Relaxed structures from a DFT study of the Frank partial of vacancy type in AlAs (F-43m)

They can include metastable forms and reference structures, such as a clean host or a free molecule. Learned potentials proposed many of the starting structures, and made any amorphous part.

A clean dipole's atoms and cell (154 Al and 154 As atoms), relaxed in r2SCAN:
308
Lattice="20.8463 -21.3852 -1.9675 20.4444 21.3852 2.0688 0 0 8.0323" pbc="T T T"
Al 10.153 -3.657 -0.058
As 18.74 -18.343 0.028
Al 21.109 -17.643 0.023
As 21.236 -15.177 0.023
As 14.317 -14.648 0.024
Al 23.581 -14.437 0.013
Al 16.675 -14.042 0.028
As 23.703 -11.973 0.02
As 16.771 -11.584 0.032
Al 26.035 -11.186 0.007
Al 19.13 -10.941 0.031
Al 12.176 -10.38 0.039
As 19.233 -8.492 0.043
Al 21.58 -7.782 0.039
Al 14.646 -7.387 0.043
Al 7.654 -6.664 0.011
As 7.776 -4.191 -0.003
Al 3.228 -3.001 0.008
As 3.487 -0.525 0.021
As 26.174 -8.726 0.056
As 12.257 -7.925 0.063
Al 28.48 -7.816 0.053
Al 34.909 -5.848 0.122
As 28.676 -5.383 0.077
As 21.696 -5.334 0.06
As 14.764 -4.955 0.06
Al 24.043 -4.601 0.065
Al 17.134 -4.334 0.069
As 35.077 -3.363 0.102
Al 37.467 -2.657 0.1
As 24.096 -2.157 0.075
As 17.227 -1.907 0.103
Al 26.439 -1.414 0.087
Al 19.552 -1.16 0.086
Al 12.571 -0.655 0.079
As 37.711 -0.184 0.092
Al 31.016 -4.49 0.169
As 32.506 -6.426 0.261
As 12.895 1.625 1.128
Al 11.571 11.212 1.608
As 11.903 3.828 1.749
As 22.254 -18.517 2.029
Al 17.614 -17.453 2.038
As 24.707 -15.311 2.017
As 17.759 -14.98 2.035
Al 27.038 -14.525 1.999
Al 20.115 -14.298 2.033
As 27.157 -12.047 2.011
As 20.232 -11.837 2.037
As 13.298 -11.281 2.036
Al 22.575 -11.112 2.031
Al 29.404 -11.027 1.955
Al 15.668 -10.689 2.045
As 22.677 -8.658 2.048
As 29.666 -8.613 2.045
Al 25.008 -7.898 2.048
As 8.753 -7.569 2.025
Al 11.12 -6.965 2.04
Al 13.627 -4.099 2.046
As 4.373 -3.885 2.012
Al 6.766 -3.203 2.011
As 7.144 -0.7 1.999
Al 4.781 0.25 2.004
As 4.98 2.733 1.992
Al 7.367 3.489 1.985
As 18.585 4.605 2.044
Al 14.026 5.166 1.979
As 7.343 5.995 1.967
Al 9.551 7.101 1.972
As 13.996 7.634 2.036
As 20.877 7.814 2.042
As 9.747 9.549 1.966
As 15.759 -8.24 2.06
Al 18.13 -7.622 2.057
As 25.161 -5.459 2.076
As 18.238 -5.184 2.076
Al 27.492 -4.645 2.093
As 11.202 -4.468 2.053
Al 20.583 -4.472 2.071
Al 33.928 -2.464 2.136
As 27.526 -2.243 2.095
As 20.65 -2.024 2.084
As 13.666 -1.681 2.063
Al 22.981 -1.298 2.076
Al 16.081 -1.051 2.083
As 34.207 0.028 2.101
Al 38.942 0.568 2.1
As 29.981 0.71 2.085
As 23.048 1.153 2.083
As 16.374 1.344 2.131
Al 25.391 1.857 2.092
Al 18.638 2.15 2.094
As 32.298 3.741 2.097
As 25.422 4.307 2.076
Al 34.651 4.272 2.104
Al 27.781 4.933 2.091
Al 20.902 5.354 2.059
As 27.811 7.391 2.078
Al 30.178 8 2.078
Al 23.231 8.517 2.062
Al 16.263 8.719 2.055
As 30.237 10.456 2.082
As 23.28 10.976 2.06
As 16.277 11.199 2.062
Al 25.647 11.633 2.073
Al 18.646 11.992 2.056
As 25.728 14.099 2.076
As 18.736 14.461 2.079
Al 21.116 15.194 2.074
As 21.289 17.66 2.074
Al 32.057 -7.872 2.205
As 31.549 -3.235 2.2
Al 32.211 1.376 2.813
Al 29.79 -1.597 2.85
As 12.827 1.462 3.597
As 12.712 11.496 3.843
As 10.677 6.133 3.924
As 18.746 -18.342 4.046
Al 21.115 -17.644 4.043
As 21.237 -15.178 4.04
As 14.317 -14.649 4.042
Al 23.584 -14.443 4.032
Al 16.675 -14.047 4.043
As 23.699 -11.977 4.036
As 16.774 -11.592 4.048
Al 26.028 -11.186 4.02
Al 19.131 -10.945 4.049
Al 12.178 -10.374 4.03
As 26.162 -8.729 4.038
As 12.258 -7.916 4.023
Al 28.459 -7.808 4.023
Al 7.649 -6.664 4.034
As 7.766 -4.192 4.04
Al 3.228 -3.004 4.014
As 3.479 -0.529 3.981
Al 1.175 0.398 3.995
As 8.597 2.58 3.982
Al 11.034 3.356 4.005
Al 3.777 3.601 3.984
As 15.195 4.53 4.007
Al 17.458 5.43 4.046
Al 12.605 7.539 3.961
As 17.43 7.888 4.039
Al 15.109 12.178 4.017
As 19.234 -8.497 4.065
Al 21.58 -7.788 4.065
Al 14.64 -7.35 4.065
As 28.714 -5.388 4.09
As 21.687 -5.342 4.079
As 14.742 -4.901 4.083
Al 24.029 -4.609 4.081
Al 17.124 -4.319 4.08
As 35.073 -3.413 4.14
Al 37.466 -2.684 4.128
As 24.044 -2.167 4.092
As 17.209 -1.888 4.085
Al 26.375 -1.453 4.098
Al 19.549 -1.154 4.086
As 37.746 -0.21 4.12
Al 8.244 0.089 4.112
Al 35.461 0.746 4.117
As 26.489 0.99 4.091
As 19.65 1.294 4.134
Al 28.869 1.593 4.101
Al 21.977 2.019 4.107
Al 15.141 2.119 4.072
As 35.696 3.258 4.106
As 28.88 4.056 4.094
As 21.997 4.477 4.069
Al 31.24 4.692 4.097
Al 24.332 5.182 4.081
As 31.279 7.137 4.094
As 24.341 7.639 4.075
Al 33.662 7.65 4.102
Al 26.707 8.28 4.086
Al 19.77 8.673 4.058
As 26.757 10.74 4.084
As 19.811 11.134 4.051
Al 29.13 11.35 4.092
Al 22.171 11.861 4.069
As 22.259 14.328 4.082
As 15.216 14.644 4.098
Al 24.637 15.021 4.085
Al 17.597 15.361 4.084
As 17.762 17.826 4.077
Al 20.147 18.544 4.078
As 20.384 21.012 4.068
Al 34.891 -5.915 4.178
Al 31.141 -4.688 4.19
Al 10.144 -3.672 4.169
Al 12.699 -0.856 4.175
As 32.544 -6.759 4.348
As 10.312 -1.248 4.798
Al 29.781 -1.595 5.425
Al 32.204 1.381 5.405
Al 11.971 10.348 5.815
Al 9.531 7.083 5.88
As 9.681 9.531 5.921
As 24.71 -15.317 6.04
Al 27.042 -14.542 6.023
Al 20.116 -14.295 6.049
As 27.147 -12.067 6.019
Al 22.579 -11.108 6.048
Al 29.4 -11.081 6.043
As 29.502 -8.637 6.038
As 8.762 -7.577 6.04
As 4.333 -3.901 6.03
Al 6.702 -3.204 6.036
As 6.881 -0.684 6.025
Al 4.628 0.277 6.011
As 4.942 2.744 5.986
Al 7.333 3.482 5.955
Al 13.895 5.031 5.993
As 7.326 5.987 5.969
As 13.942 7.591 5.951
Al 16.228 8.712 6.003
As 16.285 11.2 5.974
Al 18.651 11.995 6.039
As 22.267 -18.518 6.052
Al 17.615 -17.449 6.053
As 17.761 -14.975 6.052
As 20.236 -11.835 6.055
As 13.281 -11.269 6.051
Al 15.659 -10.7 6.054
As 22.704 -8.655 6.067
As 15.752 -8.253 6.062
Al 25.046 -7.899 6.067
Al 18.12 -7.624 6.07
Al 11.163 -7.095 6.06
As 25.164 -5.46 6.085
As 18.231 -5.185 6.085
As 11.304 -4.669 6.075
Al 27.494 -4.651 6.089
Al 20.578 -4.473 6.087
Al 13.66 -4.031 6.117
Al 33.914 -2.447 6.126
As 27.508 -2.247 6.108
As 20.633 -2.025 6.101
Al 22.973 -1.302 6.107
Al 16.186 -1.035 6.125
As 34.195 0.041 6.131
Al 38.963 0.569 6.126
As 29.969 0.726 6.133
As 23.079 1.146 6.103
Al 25.412 1.856 6.097
Al 18.492 2.156 6.117
As 12.171 3.313 6.134
As 32.296 3.749 6.102
As 25.425 4.307 6.09
Al 34.65 4.272 6.105
As 18.575 4.606 6.06
Al 27.784 4.933 6.096
Al 20.898 5.345 6.072
As 27.813 7.391 6.097
As 20.878 7.806 6.073
Al 30.18 8.001 6.11
Al 23.231 8.514 6.083
As 30.24 10.457 6.104
As 23.276 10.973 6.083
Al 25.643 11.631 6.092
As 25.725 14.095 6.095
As 18.732 14.465 6.089
Al 21.114 15.194 6.089
As 21.288 17.66 6.084
As 31.531 -3.224 6.16
As 13.823 -1.576 6.198
As 16.157 1.38 6.166
Al 31.84 -7.968 6.488
As 10.285 -1.209 7.33
Al 10.645 4.121 7.766
Al 8.236 0.145 7.924
As 10.706 6.599 7.934
As 13.137 10.485 7.911
Al 1.183 0.398 8.04
As 8.529 2.692 7.971
Al 3.797 3.597 8.014
As 15.228 4.609 8.004
As 17.379 7.931 8.045
Al 12.776 8.025 8.029
Al 15.193 11.965 8.027
Al 35.42 0.802 8.129
As 26.5 1.013 8.117
As 19.651 1.287 8.089
Al 28.88 1.586 8.128
Al 21.974 2.021 8.094
As 35.692 3.289 8.122
As 28.861 4.041 8.114
As 21.993 4.476 8.085
Al 31.22 4.616 8.117
Al 24.33 5.178 8.096
Al 17.489 5.47 8.064
As 31.282 7.082 8.112
As 24.344 7.634 8.091
Al 33.653 7.651 8.118
Al 26.706 8.278 8.102
Al 19.74 8.686 8.067
As 26.755 10.737 8.1
As 19.779 11.146 8.068
Al 29.124 11.351 8.107
Al 22.151 11.857 8.086
As 22.25 14.321 8.097
As 15.179 14.498 8.128
Al 24.624 15.009 8.101
Al 17.565 15.306 8.107
As 17.753 17.789 8.102
Al 20.146 18.531 8.096
As 20.412 21.004 8.091
Al 15.162 2.202 8.257

A clean dipole's atoms and cell (156 Al and 156 As atoms), relaxed in r2SCAN:
312
Lattice="22.2077 -21.221 -1.8099 19.8342 21.221 1.9969 0 0 8.0323" pbc="T T T"
As 18.63 -2.054 0.048
As 25.25 -2.029 0.041
Al 20.869 -1.215 0.037
Al 9.079 -6.62 0.133
As 23.118 -5.303 0.121
As 16.214 -5.219 0.142
As 30.17 -4.662 0.123
Al 18.543 -4.479 0.123
Al 25.408 -4.436 0.111
As 9.05 -4.085 0.132
Al 4.412 -2.903 0.108
As 4.345 -0.408 0.114
Al 2.015 0.413 0.092
Al 8.836 0.657 0.132
As 20.716 -18.342 0.246
Al 23.083 -17.524 0.237
As 23.123 -15.053 0.21
As 16.005 -14.957 0.214
Al 18.385 -14.242 0.212
Al 25.464 -14.183 0.201
As 18.431 -11.776 0.194
As 25.504 -11.707 0.179
Al 20.785 -11.009 0.185
Al 27.801 -10.725 0.171
Al 13.778 -10.601 0.182
As 20.809 -8.559 0.164
As 27.853 -8.252 0.153
As 13.783 -8.156 0.183
Al 23.133 -7.741 0.153
Al 16.18 -7.631 0.167
As 34.695 -7.356 0.241
Al 30.102 -7.134 0.168
As 36.988 -3.817 0.277
Al 32.344 -3.356 0.294
Al 14.123 -1.13 0.311
As 39.326 -0.431 0.296
Al 36.993 0.399 0.328
Al 11.454 -3.824 0.371
As 32.473 -0.806 0.442
As 11.859 -1.527 1.366
Al 30.415 0.06 1.553
As 10.819 0.624 1.581
Al 12.931 1.804 1.791
Al 26.23 2.044 1.924
As 28.75 -1.69 2.002
Al 24.148 -1.216 2.044
As 17.41 1.217 1.952
As 23.996 1.204 1.97
Al 19.642 2.073 1.977
Al 7.909 3.997 2.019
As 12.598 4.159 1.978
As 26.373 4.435 1.997
As 19.525 4.505 2.005
Al 28.767 4.882 1.981
Al 14.875 5.112 1.992
Al 21.819 5.315 2.005
As 7.936 6.511 2.004
As 14.827 7.543 2.005
Al 10.143 7.721 1.987
As 21.803 7.752 2.027
Al 17.123 8.472 2.019
Al 24.138 8.497 2.035
As 10.213 10.207 1.992
As 17.131 10.925 2.037
Al 12.436 11.369 2.025
Al 19.459 11.787 2.049
As 19.656 -5.298 2.144
As 26.642 -5.11 2.123
Al 21.964 -4.496 2.122
Al 28.908 -4.093 2.114
As 5.586 -3.791 2.127
Al 7.962 -3.045 2.142
As 21.894 -2.061 2.077
As 15.439 -2.05 2.095
Al 17.643 -1.191 2.065
As 7.779 -0.485 2.148
As 0.822 -0.408 2.108
Al 5.498 0.41 2.148
As 5.622 2.941 2.05
As 28.812 7.308 2.052
As 24.151 10.936 2.063
Al 26.531 11.553 2.086
As 26.529 14.024 2.106
As 19.486 14.246 2.068
Al 14.76 14.907 2.061
Al 21.839 15.055 2.08
As 21.875 17.52 2.091
Al 17.114 18.302 2.088
As 19.57 -15.064 2.222
As 26.656 -14.967 2.211
Al 21.93 -14.263 2.216
Al 14.905 -13.977 2.217
Al 28.943 -13.95 2.195
As 21.973 -11.801 2.193
As 14.907 -11.502 2.207
As 28.992 -11.461 2.184
Al 17.289 -10.902 2.199
Al 24.308 -10.947 2.186
Al 31.222 -10.312 2.187
As 17.309 -8.461 2.189
As 24.336 -8.49 2.161
As 31.293 -7.833 2.181
Al 19.654 -7.736 2.17
As 10.203 -7.615 2.155
Al 26.637 -7.555 2.158
Al 12.639 -7.29 2.19
Al 33.493 -6.623 2.249
As 12.699 -4.872 2.233
Al 15.113 -4.412 2.165
As 33.367 2.963 2.203
Al 35.761 3.752 2.235
Al 31.24 7.652 2.16
As 31.212 10.144 2.154
As 24.279 -18.322 2.251
Al 19.514 -17.533 2.251
As 33.532 -4.103 2.296
Al 35.794 -3.01 2.288
Al 40.522 0.398 2.295
As 35.835 -0.479 2.354
Al 33.5 0.322 2.416
Al 29.641 1.637 3.624
As 12.182 -1.781 3.83
As 14.14 1.18 3.817
Al 9.314 0.604 3.855
As 27.282 1.26 3.923
As 25.261 -2.031 4.044
Al 27.479 -1.119 4.003
As 20.701 1.218 3.993
Al 16.34 2.056 3.954
Al 22.945 2.054 3.98
As 9.164 3.196 3.99
Al 4.422 3.76 4.049
As 29.898 4.002 3.983
As 16.097 4.45 4.007
As 22.945 4.485 4.011
Al 11.294 4.575 3.996
Al 25.253 5.246 4.008
Al 18.378 5.306 4.018
As 11.339 7.056 4.003
As 18.326 7.737 4.029
As 25.278 7.664 4.042
Al 13.587 8.176 4.02
Al 20.643 8.558 4.038
As 13.635 10.653 4.036
Al 15.922 11.658 4.048
As 23.121 -5.305 4.13
As 30.17 -4.664 4.141
Al 25.41 -4.438 4.124
Al 4.406 -2.907 4.135
As 18.563 -2.037 4.143
Al 14.464 -1.166 4.088
Al 20.824 -1.216 4.093
Al 2.009 0.413 4.121
Al 27.669 8.194 4.061
As 27.665 10.64 4.096
As 20.647 11.003 4.058
Al 22.994 11.775 4.072
As 15.958 14.136 4.068
As 23.017 14.231 4.09
Al 25.389 14.944 4.112
Al 18.288 15.027 4.078
As 18.316 17.498 4.094
Al 20.674 18.334 4.099
As 23.122 -15.052 4.228
As 16.007 -14.962 4.226
Al 18.386 -14.244 4.226
Al 25.465 -14.184 4.219
As 18.433 -11.78 4.204
As 25.504 -11.708 4.197
Al 20.786 -11.012 4.198
Al 27.8 -10.723 4.193
Al 13.774 -10.572 4.218
As 20.813 -8.563 4.174
As 27.852 -8.25 4.173
As 13.762 -8.113 4.241
Al 23.136 -7.742 4.165
Al 16.166 -7.617 4.2
Al 30.104 -7.136 4.185
Al 9.065 -6.613 4.157
As 16.201 -5.199 4.2
Al 18.533 -4.465 4.152
As 9.078 -4.085 4.172
As 4.337 -0.413 4.164
Al 32.333 4.12 4.176
As 32.371 6.649 4.184
Al 30.066 11.114 4.152
As 20.715 -18.341 4.265
Al 23.083 -17.523 4.258
As 34.694 -7.35 4.256
Al 11.532 -4.038 4.254
As 36.988 -3.815 4.292
Al 32.344 -3.358 4.311
As 39.328 -0.43 4.31
Al 36.994 0.398 4.342
As 36.967 2.901 4.251
As 32.47 -0.807 4.46
As 11.068 -0.311 5.364
Al 30.412 0.056 5.574
Al 12.766 1.503 5.764
Al 26.232 2.047 5.938
As 28.741 -1.69 6.021
As 17.403 1.219 5.974
As 23.999 1.206 5.983
Al 19.641 2.063 6.002
As 12.543 3.938 5.982
Al 7.91 3.982 5.99
As 26.375 4.438 6.012
As 19.529 4.497 6.023
Al 28.768 4.886 5.997
Al 14.811 5.021 6.013
Al 21.821 5.312 6.023
As 7.94 6.504 6.001
As 14.803 7.477 6.025
Al 10.132 7.742 6.003
As 21.804 7.749 6.043
Al 17.102 8.443 6.038
As 10.208 10.222 6.01
Al 12.434 11.377 6.041
As 26.639 -5.107 6.141
Al 21.975 -4.503 6.135
Al 28.906 -4.092 6.131
As 5.627 -3.756 6.139
As 21.939 -2.069 6.074
Al 17.454 -1.196 6.144
Al 24.18 -1.214 6.051
As 0.809 -0.409 6.126
As 7.92 -0.358 6.071
As 5.621 2.954 6.054
As 28.815 7.312 6.068
Al 24.138 8.495 6.053
As 17.122 10.903 6.055
As 24.149 10.933 6.08
Al 26.53 11.549 6.105
Al 19.452 11.777 6.067
As 26.523 14.017 6.122
As 19.482 14.238 6.086
Al 14.76 14.91 6.076
Al 21.836 15.051 6.099
As 21.87 17.516 6.11
Al 17.115 18.303 6.103
As 19.568 -15.061 6.239
As 26.66 -14.97 6.229
Al 21.928 -14.261 6.233
Al 14.907 -13.989 6.228
Al 28.952 -13.969 6.208
As 21.97 -11.798 6.21
As 14.915 -11.521 6.213
As 28.997 -11.473 6.199
Al 17.295 -10.914 6.211
Al 24.305 -10.945 6.202
Al 31.221 -10.312 6.208
As 17.32 -8.477 6.195
As 24.333 -8.488 6.179
As 31.294 -7.833 6.2
Al 19.661 -7.743 6.181
As 10.206 -7.612 6.166
Al 26.633 -7.551 6.175
As 19.67 -5.308 6.151
Al 15.063 -4.352 6.198
Al 8.004 -2.939 6.16
Al 5.578 0.427 6.153
As 33.367 2.963 6.219
Al 35.762 3.749 6.249
Al 31.243 7.655 6.176
As 31.215 10.147 6.168
As 24.288 -18.322 6.265
Al 19.512 -17.531 6.268
Al 12.616 -7.179 6.258
Al 33.493 -6.623 6.268
As 33.533 -4.104 6.313
Al 35.795 -3.01 6.304
As 15.157 -1.961 6.261
Al 40.514 0.399 6.313
As 12.629 -4.713 6.353
As 35.838 -0.479 6.369
Al 33.502 0.322 6.431
Al 29.636 1.637 7.638
As 14.069 1.18 7.824
As 27.278 1.259 7.94
Al 27.472 -1.12 8.027
As 20.713 1.218 8.009
Al 16.304 2.011 7.967
Al 22.953 2.057 7.995
As 9.075 3.24 8.019
As 29.896 4.001 7.998
As 16.085 4.416 8.018
Al 11.285 4.543 7.99
As 22.949 4.488 8.028
Al 25.257 5.249 8.025
Al 18.367 5.292 8.027
As 11.332 7.036 7.998
As 18.322 7.727 8.043
Al 13.579 8.171 8.027
As 13.632 10.65 8.046
Al 4.435 3.759 8.068
As 25.282 7.666 8.059
Al 27.673 8.198 8.078
Al 20.64 8.556 8.052
As 27.671 10.645 8.114
As 20.649 11.004 8.073
Al 15.92 11.657 8.061
Al 22.998 11.782 8.087
As 15.955 14.135 8.083
As 23.031 14.242 8.107
Al 18.285 15.026 8.093
Al 25.407 14.968 8.128
As 18.312 17.497 8.11
Al 20.668 18.333 8.116
Al 32.332 4.118 8.192
As 32.37 6.647 8.2
Al 30.076 11.116 8.167
As 36.965 2.903 8.269
